Relaxed structures from a DFT study of La on Si's site in a stack of amorphous SiO2 between TiN(001) electrodes with 1.7 more O per nm²

They can include metastable forms and reference structures, such as a clean host or a free molecule. Learned potentials proposed many of the starting structures, and made any amorphous part.

A periodic cell (N65O92Si44Ti65), relaxed in r2SCAN:
266
Lattice="10.79 0 0 0 10.79 0 -0.142 -1.2255 29.3194" pbc="T T T"
N 3.205 2.761 0.046
N 0.739 4.401 0.045
N 4.872 5.206 0.011
N 2.37 6.933 0.026
Ti 4.408 7.37 0.044
N 8.213 10.237 0.045
N 1.52 0.272 0.131
N 5.707 1.111 0.112
Ti 7.806 1.454 0.105
N 9.889 1.915 0.076
Ti 9.534 4.013 0.067
N 9.003 6.084 0.134
N 6.552 7.756 0.084
N 10.651 8.571 0.143
N 3.983 9.382 0.061
Ti 1.161 2.332 0.195
Ti 2.797 4.818 0.161
Ti 8.613 8.172 0.206
Ti 10.255 10.654 0.22
N 3.639 0.674 2.142
N 7.775 1.521 2.145
N 5.314 3.17 2.127
N 9.429 3.994 2.141
N 2.807 4.827 2.138
Ti 4.915 5.215 2.119
N 6.953 5.643 2.11
N 4.452 7.306 2.126
N 1.968 8.975 2.148
N 6.111 9.809 2.139
Ti 1.578 0.213 2.207
Ti 5.7 1.113 2.151
Ti 9.842 1.949 2.195
N 1.155 2.337 2.164
Ti 3.29 2.739 2.159
Ti 0.693 4.441 2.181
Ti 9.011 6.033 2.181
N 0.309 6.483 2.153
Ti 2.393 6.947 2.162
Ti 6.499 7.699 2.169
N 8.605 8.144 2.185
Ti 10.73 8.53 2.216
Ti 4.02 9.399 2.162
Ti 8.168 10.245 2.19
N 10.265 10.637 2.194
Ti 7.352 3.583 2.279
Ti 2.811 4.824 4.248
Ti 6.933 5.663 4.243
N 1.571 0.246 4.296
Ti 3.655 0.674 4.259
N 5.701 1.08 4.273
Ti 7.772 1.475 4.296
N 9.863 1.914 4.316
Ti 1.162 2.328 4.308
N 3.227 2.741 4.265
Ti 5.274 3.165 4.334
N 7.374 3.584 4.289
Ti 9.462 4.004 4.265
N 0.733 4.412 4.292
N 4.879 5.236 4.26
N 9.027 6.061 4.3
Ti 0.322 6.479 4.296
N 2.383 6.903 4.281
Ti 4.457 7.309 4.28
N 6.529 7.729 4.287
Ti 8.61 8.134 4.315
N 10.697 8.536 4.299
Ti 1.971 8.968 4.35
N 4.047 9.389 4.284
Ti 6.131 9.79 4.285
N 8.193 10.203 4.297
Ti 10.263 10.608 4.299
N 10.274 -0.177 6.423
Ti 1.597 0.241 6.409
Ti 5.705 1.072 6.392
N 7.79 1.498 6.434
Ti 9.862 1.92 6.351
N 1.141 2.32 6.385
Ti 3.194 2.723 6.359
N 5.303 3.165 6.41
Ti 7.418 3.608 6.401
Ti 0.675 4.397 6.415
N 2.805 4.817 6.405
Ti 4.918 5.254 6.394
N 6.956 5.641 6.443
Ti 9.008 6.006 6.42
Ti 2.4 6.894 6.395
N 4.461 7.311 6.419
Ti 6.527 7.689 6.4
N 8.615 8.113 6.412
Ti 10.697 8.52 6.401
N 1.986 8.96 6.439
Ti 4.07 9.409 6.404
N 6.13 9.787 6.423
Ti 8.181 10.2 6.398
N 3.648 0.675 6.452
N 9.445 3.963 6.475
N 0.312 6.461 6.458
Ti 10.257 -0.323 8.438
Ti 7.728 1.465 8.428
Ti 1.246 2.32 8.406
N 3.217 2.77 8.407
Ti 5.278 3.173 8.378
Ti 2.826 4.805 8.417
Ti 8.604 8.086 8.407
N 1.58 0.23 8.495
N 5.736 1.096 8.533
N 7.366 3.577 8.528
N 0.72 4.338 8.457
N 4.868 5.236 8.539
N 2.426 6.884 8.501
Ti 4.455 7.309 8.452
N 6.533 7.693 8.465
Ti 1.996 8.978 8.453
N 4.051 9.428 8.506
N 8.218 10.191 8.487
N 9.013 6.056 8.561
N 10.693 8.509 8.553
Ti 6.15 9.805 8.58
Ti 3.694 0.725 8.711
Ti 0.368 6.469 8.653
Ti 9.379 4.119 8.817
Ti 6.888 5.661 8.791
N 9.814 1.788 9.049
O 0.649 6.082 10.487
O 6.343 9.607 10.454
O 3.632 1.423 10.61
Si 10.421 1.469 10.615
O 1.146 2.099 10.562
O 10.502 -0.203 10.723
O 9.331 4.164 10.745
O 6.833 5.807 10.684
O 2.659 4.086 10.932
O 4.151 8.049 10.933
O 1.731 8.768 11
Si 2.605 2.441 11.282
Si 1.535 5.208 11.485
Si 5.456 8.91 11.538
O 8.552 7.507 11.848
Si 0.649 9.725 11.76
Si 2.828 7.859 11.87
O 9.852 2.024 12.023
Si 7.17 6.615 12.01
Si 9.884 3.671 12.165
O 2.458 6.338 12.214
O 0.575 4.313 12.436
O 6.097 7.737 12.436
O 1.424 0.015 12.626
O 4.971 10.053 12.582
O 10.637 8.785 12.761
O 2.512 2.258 12.924
Si 9.356 7.934 13.182
O 3.039 8.535 13.337
O 7.328 5.756 13.396
O 9.125 3.956 13.577
Si 2.087 0.933 13.763
O 9.785 6.55 13.926
Si 4.113 9.638 13.87
Si 8.676 5.37 14.198
O 8.501 8.84 14.238
O 3.358 0.164 14.425
O 1.028 1.08 14.985
O 5.058 8.982 14.998
O 8.509 5.349 15.822
Si 8.687 9.187 15.812
O 9.96 -0.6 16.001
Si 0.469 0.335 16.316
O 7.21 9.698 16.382
Si 5.697 9.012 16.461
O 9.173 7.84 16.571
Si 9.216 6.282 16.946
O 1.739 -0.45 17.047
O 6.052 7.526 17.054
O 10.656 1.496 17.255
O -0.076 5.714 17.273
O 4.432 9.606 17.383
Si 2.951 9.9 18.05
O 8.501 6.192 18.397
Si 5.813 7.123 18.6
Si 10.475 2.072 18.735
O 0.426 3.521 18.732
Si 0.502 5.126 18.671
O 4.235 6.936 18.737
O 1.969 5.791 18.866
O 2.338 8.57 18.895
O 6.213 5.591 18.996
O 3.252 0.26 19.167
O 8.895 2.129 19.169
Si 2.8 7.08 19.323
O 6.3 8.418 19.495
O 0.487 1.077 19.715
O 6.827 0.418 19.764
Si 8.966 6.166 19.95
O 10.484 5.645 19.977
O 6.599 3.084 20.121
Si 7.64 1.796 20.17
Si 6.534 4.7 20.306
Si 6.321 9.779 20.433
O 8.904 7.641 20.52
Si 3.423 0.104 20.785
O 8.002 5.172 20.79
O 10.064 9.873 20.926
O 4.779 -0.817 20.962
O 3.045 6.791 21.032
Si 0.454 0.185 21.056
O 1.942 -0.462 21.252
O 5.39 5.233 21.367
Si 8.949 8.871 21.545
O 3.647 1.444 21.649
O 7.438 9.473 21.585
O 8.227 1.591 21.665
Si 3.91 5.375 21.924
O 3.231 3.942 21.992
O 0.037 1.164 22.261
Si 2.619 7.431 22.64
O 1.039 7.214 22.671
Si 9.364 1.583 22.833
Si 3.568 2.545 22.836
O 9.46 8.362 22.986
O 9.588 5.758 23.058
O 3.243 8.831 23.091
O 3.553 6.226 23.247
O 9.549 3.104 23.339
O 5.058 2.642 23.514
Si 10.38 7.117 23.48
O 7.234 4.25 23.573
O 2.316 2.337 23.834
Si 8.844 4.491 23.792
O 8.963 0.487 23.968
Si 6.153 3.394 24.491
Si 3.252 9.359 24.69
O 3.842 0.058 24.952
O -0.041 7.261 25.031
O 1.683 9.253 25.005
Si 1.434 2.234 25.222
O 0.244 1.135 25.256
O 5.203 4.412 25.307
O 9.13 4.787 25.338
O 4.129 8.236 25.411
Si 9.666 0.272 25.45
O 7.069 2.532 25.521
O 0.711 3.634 25.557
O 6.357 6.777 25.639
Si 0.559 8.511 25.922
O 10.109 9.589 25.97
O 2.477 1.833 26.375
Si 10.223 4.226 26.391
Si 5.836 5.416 26.407
Si 5.245 7.707 26.425
Si 3.696 0.738 26.497
O 8.559 0.739 26.541
Si 7.884 2.206 26.928
O 4.925 1.567 27.127
O 9.338 3.042 27.149
O 4.63 6.295 27.195
O 6.862 4.661 27.334
O 1.211 8.027 27.283
O 3.292 -0.517 27.395
O -0.038 5.3 27.411
O 5.898 8.752 27.394
N 7.311 2.186 28.566
Ti 5.079 1.872 29.015
Ti 1.72 7.779 29.116
Ti 3.453 -0.589 29.29
Ti 6.797 4.536 29.274
Ti 0.162 5.297 29.287
Ti 6.02 8.592 29.297

A periodic cell (LaN65O92Si43Ti65), relaxed in HSE06:
266
Lattice="10.79 0 0 0 10.79 0 -0.142 -1.2255 29.3194" pbc="T T T"
Ti 3.629 0.629 0.045
Ti 6.972 5.806 0.011
Ti 0.318 6.513 0.025
Ti 6.219 9.774 0.038
N 9.917 1.897 0.133
N 3.231 2.726 0.099
Ti 9.6 3.964 0.116
N 0.765 4.365 0.094
N 4.887 5.177 0.053
N 2.391 6.935 0.069
Ti 4.356 7.359 0.06
N 6.584 7.741 0.146
N 3.974 9.333 0.112
N 8.243 10.213 0.061
N 1.534 0.246 0.185
N 5.733 1.097 0.155
Ti 7.808 1.4 0.152
Ti 1.195 2.306 0.235
Ti 2.817 4.758 0.22
N 9.018 6.068 0.183
N 10.675 8.549 0.198
Ti 8.648 8.186 0.254
Ti 10.257 10.637 0.285
Ti 4.953 5.182 2.139
N 6.976 5.625 2.112
N 4.472 7.276 2.131
Ti 1.608 0.169 2.241
N 3.666 0.653 2.163
Ti 5.714 1.107 2.181
N 7.794 1.503 2.175
Ti 9.854 1.945 2.248
N 1.177 2.312 2.179
Ti 3.309 2.716 2.201
N 5.328 3.15 2.158
N 9.445 3.976 2.152
Ti 0.692 4.429 2.222
N 2.823 4.805 2.16
Ti 9.018 6.001 2.218
N 0.324 6.46 2.171
Ti 2.412 6.939 2.214
Ti 6.499 7.657 2.215
N 8.627 8.125 2.21
N 1.983 8.953 2.187
Ti 4.019 9.379 2.208
N 6.125 9.789 2.161
Ti 8.188 10.234 2.209
N 10.283 10.619 2.23
Ti 7.378 3.566 2.31
Ti -0.009 8.511 2.264
Ti 3.694 0.68 4.232
Ti 2.827 4.778 4.208
Ti 6.944 5.663 4.212
N 1.583 0.232 4.303
N 5.716 1.061 4.277
Ti 7.777 1.425 4.315
N 9.882 1.894 4.328
N 3.245 2.718 4.276
N 7.392 3.569 4.293
Ti 9.495 3.972 4.251
N 0.751 4.393 4.309
N 4.892 5.221 4.259
N 9.046 6.045 4.306
Ti 0.346 6.475 4.292
N 2.393 6.894 4.293
Ti 4.453 7.272 4.317
N 6.538 7.714 4.289
N 10.713 8.519 4.305
N 4.062 9.373 4.29
Ti 6.175 9.754 4.268
N 8.207 10.188 4.313
Ti 10.244 10.577 4.284
Ti 1.203 2.306 4.354
Ti 5.265 3.167 4.372
Ti 8.624 8.153 4.355
Ti 1.977 8.982 4.399
Ti 9.852 1.908 6.347
Ti 3.212 2.69 6.34
N 10.277 -0.191 6.426
Ti 1.633 0.213 6.392
N 3.668 0.674 6.442
Ti 5.73 1.065 6.384
N 7.793 1.483 6.415
N 1.151 2.306 6.376
N 5.321 3.149 6.396
Ti 7.45 3.602 6.379
Ti 0.654 4.393 6.396
N 2.821 4.8 6.416
Ti 4.954 5.232 6.369
N 6.965 5.633 6.432
Ti 9.004 5.981 6.38
Ti 2.429 6.9 6.361
N 4.473 7.292 6.413
Ti 6.525 7.669 6.376
N 8.627 8.094 6.395
Ti 10.722 8.507 6.384
N 1.998 8.941 6.446
Ti 4.07 9.406 6.378
N 6.147 9.772 6.411
Ti 8.171 10.178 6.39
N 9.462 3.947 6.467
N 0.324 6.447 6.453
Ti 5.274 3.187 8.337
Ti 7.738 1.426 8.387
Ti 1.287 2.291 8.353
N 3.237 2.764 8.379
N 0.739 4.327 8.406
Ti 2.829 4.779 8.398
Ti 4.474 7.253 8.406
N 6.531 7.693 8.434
Ti 8.608 8.088 8.364
Ti 2.014 9.005 8.424
Ti 10.234 10.43 8.424
N 1.595 0.214 8.468
N 5.745 1.081 8.499
N 7.387 3.573 8.485
N 4.875 5.234 8.505
N 9.018 6.039 8.514
N 2.441 6.864 8.454
N 10.701 8.495 8.529
N 4.06 9.431 8.466
N 8.221 10.179 8.474
Ti 0.383 6.475 8.617
Ti 6.143 9.774 8.572
Ti 3.734 0.743 8.714
Ti 9.373 4.133 8.789
Ti 6.912 5.674 8.764
N 9.824 1.777 8.971
O 0.64 6.077 10.42
O 6.294 9.633 10.419
O 3.635 1.444 10.546
Si 10.428 1.468 10.545
O 1.147 2.108 10.482
O 10.491 -0.205 10.636
O 6.835 5.864 10.6
O 9.339 4.151 10.668
O 2.646 4.104 10.845
O 4.14 8.058 10.896
O 1.741 8.776 10.919
Si 2.597 2.461 11.217
Si 1.524 5.217 11.435
Si 5.414 8.944 11.523
Si 0.647 9.721 11.681
O 8.525 7.559 11.794
Si 2.818 7.876 11.834
O 9.839 2.024 11.935
Si 7.153 6.665 11.945
Si 9.872 3.665 12.108
O 2.442 6.349 12.146
O 0.562 4.309 12.359
O 6.081 7.77 12.387
O 1.409 0.052 12.488
O 4.912 10.083 12.546
O 10.658 8.744 12.651
O 2.501 2.286 12.835
Si 9.357 7.95 13.132
O 7.275 5.725 13.253
O 3.015 8.549 13.289
O 9.084 3.957 13.484
Si 2.001 0.977 13.671
O 9.723 6.529 13.825
Si 4.064 9.672 13.859
Si 8.599 5.366 14.101
O 8.583 8.898 14.187
O 3.239 0.184 14.347
O 0.811 1.214 14.731
O 5.039 9.05 14.962
O 8.314 5.382 15.685
Si 8.754 9.203 15.785
O 10.074 -0.624 15.983
Si 0.414 0.573 16.189
O 7.262 9.692 16.306
O 9.191 7.801 16.477
Si 5.666 9.193 16.454
O 1.899 0.401 16.847
Si 9.102 6.229 16.828
O 10.529 5.495 17.042
O 10.35 1.621 17.072
O 4.547 -0.631 17.176
O 5.756 7.742 17.191
Si 3.011 -0.391 17.785
O 2.183 9.088 18.088
O 8.377 6.164 18.268
Si 0.479 4.961 18.401
O 1.972 5.424 18.439
Si 10.253 2.016 18.624
O 0.171 3.437 18.771
Si 5.572 7.425 18.792
O 3.368 0.498 19.142
O 8.712 2.11 19.117
O 6.011 5.878 19.213
O 4.107 7.619 19.28
O 0.286 0.933 19.504
La 1.979 7.423 19.468
O 6.463 8.641 19.476
O 10.529 5.808 19.657
Si 8.956 6.184 19.775
O 6.716 0.567 19.897
Si 7.53 1.936 20.211
O 6.524 3.236 20.151
Si 6.49 4.863 20.382
O 8.897 7.626 20.44
Si 6.339 9.884 20.497
Si 3.469 0.157 20.718
O 8.059 5.19 20.678
Si 0.444 0.146 20.897
O 10.164 9.729 20.901
O 4.788 -0.772 21.014
O 1.956 -0.475 21.052
O 3.152 6.511 21.47
Si 8.966 8.816 21.503
O 7.518 9.545 21.609
O 8.216 1.738 21.68
O 5.551 5.233 21.675
O 3.612 1.384 21.756
O 0.021 1.136 22.104
O 3.403 3.877 22.211
Si 4.052 5.331 22.231
Si 9.401 1.587 22.771
O 1.108 7.089 22.861
Si 2.724 7.185 22.93
O 9.494 8.265 22.934
Si 3.642 2.455 22.951
O 9.601 5.69 23.136
O 3.258 8.68 23.239
O 9.668 3.057 23.388
Si 10.393 7.053 23.523
O 5.128 2.465 23.668
O 7.308 4.122 23.675
O 3.667 6.058 23.676
O 9.014 0.497 23.935
Si 8.908 4.404 23.854
O 2.382 2.261 23.958
Si 6.205 3.292 24.571
Si 3.251 9.286 24.771
O 3.852 -0.019 25.044
O -0.11 7.242 25.098
O 1.681 9.233 25.104
O 0.266 1.1 25.282
Si 1.469 2.173 25.295
Si 9.679 0.26 25.42
O 5.265 4.329 25.382
O 9.185 4.691 25.41
O 4.087 8.204 25.596
O 7.094 2.476 25.654
O 0.774 3.572 25.687
O 6.351 6.736 25.704
Si 0.512 8.495 25.937
O 10.081 9.575 25.962
O 2.452 1.727 26.491
Si 10.27 4.164 26.47
Si 5.86 5.362 26.455
Si 5.255 7.653 26.51
Si 3.689 0.665 26.559
O 8.613 0.709 26.562
Si 7.939 2.143 27.006
O 4.906 1.528 27.193
O 9.377 2.998 27.264
O 4.659 6.231 27.281
O 1.147 8.024 27.331
O 6.887 4.655 27.421
O 3.334 -0.57 27.501
O -0.009 5.249 27.494
O 5.936 8.681 27.481
N 7.336 2.104 28.635
Ti 5.094 1.842 29.01
Ti 1.704 7.781 29.084

A periodic cell (N65O92Si44Ti65, net moment 1 μB), relaxed in HSE06:
266
Lattice="10.79 0 0 0 10.79 0 -0.142 -1.2255 29.3194" pbc="T T T"
Ti 3.615 0.634 0.033
N 4.878 5.177 0.047
Ti 6.959 5.804 0.007
Ti 0.31 6.514 0.015
Ti 6.208 9.778 0.024
N 5.724 1.103 0.147
Ti 7.803 1.402 0.143
N 9.906 1.901 0.129
N 3.223 2.726 0.094
Ti 9.592 3.971 0.111
N 0.757 4.367 0.092
N 2.384 6.938 0.07
Ti 4.343 7.367 0.051
N 6.574 7.744 0.143
N 3.963 9.335 0.11
N 8.232 10.215 0.051
N 1.524 0.246 0.179
Ti 1.181 2.308 0.231
Ti 2.812 4.756 0.217
N 9.012 6.071 0.177
Ti 8.638 8.188 0.247
N 10.668 8.551 0.19
Ti 10.248 10.64 0.278
N 9.438 3.979 2.148
Ti 4.945 5.181 2.133
N 6.968 5.627 2.108
N 4.464 7.278 2.127
Ti 1.597 0.169 2.237
N 3.658 0.654 2.158
Ti 5.708 1.109 2.174
N 7.786 1.506 2.168
Ti 9.844 1.945 2.245
N 1.169 2.313 2.173
Ti 3.304 2.716 2.2
N 5.32 3.151 2.16
Ti 0.685 4.431 2.219
N 2.815 4.805 2.157
Ti 9.012 6.005 2.213
N 0.317 6.462 2.168
Ti 2.401 6.943 2.214
Ti 6.492 7.659 2.21
N 8.618 8.127 2.205
N 1.975 8.955 2.188
Ti 4.01 9.383 2.204
N 6.117 9.792 2.155
Ti 8.18 10.235 2.201
N 10.274 10.621 2.226
Ti 7.369 3.569 2.306
Ti 10.773 8.515 2.259
Ti 3.686 0.682 4.229
Ti 9.486 3.976 4.249
Ti 2.821 4.78 4.204
Ti 6.936 5.664 4.206
N 1.576 0.234 4.3
N 5.709 1.063 4.275
Ti 7.77 1.425 4.311
N 9.874 1.895 4.325
N 3.238 2.719 4.274
N 7.385 3.57 4.29
N 0.744 4.395 4.307
N 4.886 5.222 4.258
N 9.038 6.047 4.304
Ti 0.34 6.476 4.293
N 2.388 6.896 4.289
Ti 4.447 7.271 4.322
N 6.53 7.715 4.286
N 10.706 8.52 4.302
N 4.055 9.374 4.286
Ti 6.165 9.756 4.268
N 8.2 10.189 4.309
Ti 10.238 10.578 4.28
Ti 1.194 2.308 4.354
Ti 5.261 3.168 4.373
Ti 8.615 8.155 4.353
Ti 1.973 8.984 4.397
Ti 9.846 1.907 6.34
Ti 3.207 2.69 6.339
N 10.271 -0.19 6.425
Ti 1.626 0.218 6.391
N 3.662 0.675 6.441
Ti 5.724 1.065 6.383
N 7.788 1.484 6.413
N 1.144 2.307 6.377
N 5.316 3.15 6.396
Ti 7.442 3.606 6.379
Ti 0.648 4.389 6.395
N 2.815 4.8 6.416
Ti 4.951 5.234 6.369
N 6.961 5.633 6.429
Ti 8.998 5.983 6.38
Ti 2.421 6.898 6.356
N 4.468 7.294 6.412
Ti 6.524 7.666 6.376
N 8.622 8.095 6.393
Ti 10.713 8.509 6.383
N 1.991 8.942 6.444
Ti 4.066 9.409 6.377
N 6.141 9.771 6.411
Ti 8.162 10.178 6.391
N 9.456 3.947 6.468
N 0.318 6.448 6.453
Ti 5.27 3.187 8.337
Ti 7.734 1.423 8.387
Ti 1.284 2.294 8.355
N 3.233 2.764 8.382
N 0.737 4.329 8.407
Ti 2.821 4.781 8.393
Ti 4.469 7.251 8.4
N 6.525 7.686 8.439
Ti 8.601 8.088 8.364
Ti 2.01 9.009 8.418
Ti 10.23 10.432 8.424
N 1.589 0.216 8.468
N 5.739 1.082 8.502
N 7.382 3.576 8.487
N 4.872 5.233 8.507
N 9.009 6.04 8.518
N 2.436 6.867 8.452
N 10.696 8.498 8.529
N 4.053 9.433 8.469
N 8.217 10.179 8.475
Ti 0.382 6.474 8.613
Ti 6.135 9.777 8.567
Ti 3.728 0.742 8.719
Ti 9.366 4.133 8.787
Ti 6.909 5.673 8.788
N 9.816 1.779 8.98
O 0.646 6.074 10.421
O 6.296 9.616 10.419
O 1.142 2.109 10.495
O 3.623 1.436 10.56
Si 10.42 1.474 10.552
O 6.841 5.837 10.636
O 10.492 -0.197 10.651
O 9.339 4.154 10.672
O 2.648 4.096 10.869
O 4.128 8.054 10.898
O 1.729 8.787 10.937
Si 2.59 2.454 11.236
Si 1.524 5.215 11.439
Si 5.414 8.927 11.518
Si 0.639 9.733 11.702
O 8.521 7.548 11.811
Si 2.805 7.875 11.834
O 9.834 2.03 11.947
Si 7.155 6.648 11.976
Si 9.871 3.671 12.111
O 2.436 6.349 12.156
O 0.561 4.311 12.368
O 6.068 7.75 12.391
O 1.384 0.052 12.545
O 4.916 10.068 12.545
O 10.64 8.763 12.67
O 2.496 2.275 12.859
Si 9.349 7.955 13.143
O 7.3 5.754 13.322
O 2.997 8.551 13.291
O 9.094 3.969 13.494
Si 2.015 0.969 13.71
O 9.754 6.548 13.844
Si 4.062 9.656 13.849
Si 8.645 5.378 14.138
O 8.551 8.893 14.193
O 3.268 0.176 14.366
O 0.885 1.198 14.838
O 5.027 8.993 14.942
O 8.448 5.367 15.739
Si 8.703 9.214 15.786
O 9.964 -0.553 15.993
Si 0.4 0.515 16.247
O 7.204 9.675 16.31
Si 5.648 9.103 16.429
O 9.16 7.839 16.501
O 1.8 0.008 16.91
Si 9.174 6.275 16.881
O 10.659 5.681 17.147
O 5.779 7.642 17.148
O 10.513 1.632 17.187
O 4.482 9.966 17.2
Si 2.961 -0.682 17.828
O 2.261 8.663 18.098
O 8.431 6.156 18.306
Si 0.561 5.193 18.541
O 2.008 5.916 18.586
Si 10.478 2.173 18.703
O 0.501 3.58 18.674
Si 5.626 7.341 18.744
Si 2.5 7.398 19.137
O 3.263 0.228 19.155
O 8.924 2.266 19.206
O 6.046 5.817 19.163
O 4.105 7.413 19.178
O 6.384 8.614 19.447
O 0.479 1.126 19.647
O 6.857 0.551 19.805
O 10.5 5.718 19.823
Si 8.97 6.204 19.835
O 6.61 3.213 20.093
Si 7.651 1.938 20.181
Si 6.508 4.826 20.371
O 8.916 7.69 20.391
Si 6.375 9.899 20.452
O 8.026 5.255 20.738
Si 3.446 0.097 20.768
O 10.097 9.895 20.855
O 4.837 -0.746 20.994
Si 0.469 0.216 20.982
O 1.946 -0.434 21.211
O 3.118 6.485 21.343
Si 9.001 8.873 21.461
O 5.5 5.165 21.6
O 7.515 9.534 21.573
O 3.659 1.398 21.701
O 8.223 1.716 21.689
Si 3.994 5.319 22.141
O 0.024 1.167 22.211
O 3.345 3.861 22.165
Si 9.379 1.604 22.818
Si 2.692 7.191 22.787
Si 3.624 2.456 22.916
O 1.094 7.05 22.872
O 9.541 8.318 22.881
O 9.537 5.735 23.138
O 3.238 8.675 23.173
O 9.607 3.089 23.408
Si 10.385 7.075 23.497
O 3.649 6.078 23.565
O 5.1 2.489 23.655
O 7.261 4.168 23.695
O 2.364 2.236 23.922
Si 8.863 4.448 23.865
O 8.966 0.513 23.971
Si 6.168 3.31 24.574
Si 3.23 9.257 24.711
O 3.836 -0.048 25.016
O 10.628 7.27 25.083
O 1.664 9.223 25.069
O 0.24 1.109 25.283
Si 1.456 2.168 25.267
Si 9.656 0.269 25.442
O 5.22 4.323 25.405
O 9.172 4.719 25.419
O 7.072 2.489 25.649
O 4.068 8.188 25.556
O 0.764 3.57 25.665
O 6.328 6.73 25.701
Si 0.498 8.5 25.917
O 10.078 9.593 25.991
Si 3.674 0.641 26.526
O 2.449 1.718 26.455
Si 10.264 4.166 26.456
Si 5.834 5.364 26.459
Si 5.228 7.656 26.49
O 8.587 0.716 26.585
Si 7.918 2.161 27.002
O 4.891 1.506 27.171
O 9.363 3.007 27.255
O 4.636 6.239 27.282
O 1.143 8.022 27.31
O 6.87 4.66 27.419
O 3.318 -0.576 27.492
O 0.001 5.239 27.488
O 5.904 8.682 27.469
N 7.315 2.121 28.635
Ti 5.088 1.834 28.977
Ti 1.69 7.787 29.06
